Relaxed structures: Cmcm SnSe(010) on I4/mmm XeF2(101)

2 cells of SnSe(010) on 2 of XeF2(101), with [001] along [010]; the film is strained by −2.7% and −4.3% in the plane and +2.0% along its normal. The learned potential PET-MAD placed the film on the substrate, for up to three pairs of terminations. DFT then relaxed up to 6 Å on each side of the interface, with the rest of the substrate held and the rest of the film rigid, and the same atoms of each slab alone.

The interface (24 F, 16 Se, 16 Sn and 12 Xe atoms), relaxed in r2SCAN+rVV10:
68
Lattice="4.1127 0 0 0 8.1428 0 0 0 57.6" pbc="T T F"
F 2.031 3.409 7.047
F 4.088 7.48 7.047
Xe 2.036 1.685 8.104
Xe 4.092 5.757 8.104
F 4.098 4.013 9.146
F 2.041 8.084 9.146
F 4.107 1.534 10.662
F 2.05 5.605 10.662
Xe 2.052 3.882 11.734
Xe 4.108 7.954 11.734
F 2.056 2.16 12.797
F 0 6.231 12.797
F 0 3.657 14.304
F 2.056 7.728 14.304
Xe 0 1.911 15.325
Xe 2.056 5.983 15.325
F 0 0.166 16.347
F 2.056 4.237 16.347
F 2.056 1.663 17.854
F 0 5.734 17.854
Xe 0 3.989 18.875
Xe 2.056 8.06 18.875
F 0 2.243 19.896
F 2.056 6.314 19.896
F 2.056 3.74 21.403
F 0 7.811 21.403
Xe 2.062 1.998 22.419
Xe 4.108 6.067 22.409
F 0.003 4.289 23.354
F 2.064 0.285 23.46
F 2.225 5.741 24.93
Xe 1.344 4.247 26.146
F 0.166 2.619 27.524
Xe 2.86 7.269 28.027
F 2.217 2.982 29.2
Sn 0.167 2.316 29.537
F 0.153 4.402 30.271
Se 2.176 6.566 32.096
Sn 0.122 4.763 32.326
Se 2.186 2.91 32.439
Se 0.126 0.773 34.121
Sn 2.177 7.215 34.771
Se 0.122 4.834 35.015
Sn 2.163 2.84 35.157
Sn 0.054 2.603 37.982
Sn 0.054 6.675 37.982
Se 2.116 0.566 38.35
Se 2.116 4.637 38.35
Se 0.057 2.6 40.733
Se 0.057 6.672 40.733
Sn 2.11 0.563 41.1
Sn 2.11 4.634 41.1
Sn 0.054 0.568 43.969
Sn 0.054 4.639 43.969
Se 2.116 2.602 44.337
Se 2.116 6.673 44.337
Se 0.057 0.565 46.72
Se 0.057 4.636 46.72
Sn 2.11 2.599 47.087
Sn 2.11 6.67 47.087
Sn 0.023 2.59 49.979
Sn 0.023 6.661 49.979
Se 2.117 0.56 50.368
Se 2.117 4.631 50.368
Se 0.068 2.594 52.712
Se 0.068 6.665 52.712
Sn 2.115 0.554 53.103
Sn 2.115 4.625 53.103

The strained slab of Cmcm SnSe(010) alone (16 Se and 16 Sn atoms), relaxed in r2SCAN+rVV10:
32
Lattice="4.1127 0 0 0 8.1428 0 0 0 34.56" pbc="T T F"
Sn 3.673 2.032 6.643
Sn 3.673 6.103 6.642
Se 1.586 4.066 7.192
Se 1.586 8.138 7.192
Se 3.647 2.038 9.353
Se 3.647 6.109 9.352
Sn 1.581 0.02 9.91
Sn 1.581 4.091 9.91
Sn 3.607 -0.001 12.734
Sn 3.607 4.071 12.734
Se 1.556 2.034 13.102
Se 1.556 6.105 13.102
Se 3.61 4.068 15.484
Se 3.61 8.139 15.484
Sn 1.55 2.03 15.852
Sn 1.55 6.102 15.852
Sn 3.607 2.035 18.721
Sn 3.607 6.106 18.721
Se 1.556 4.069 19.089
Se 1.556 8.141 19.089
Se 3.61 2.032 21.472
Se 3.61 6.104 21.472
Sn 1.55 4.066 21.839
Sn 1.55 8.137 21.839
Sn 3.575 4.057 24.731
Sn 3.575 8.129 24.731
Se 1.557 2.027 25.12
Se 1.557 6.099 25.12
Se 3.62 4.061 27.464
Se 3.62 8.133 27.464
Sn 1.554 2.021 27.855
Sn 1.554 6.093 27.855
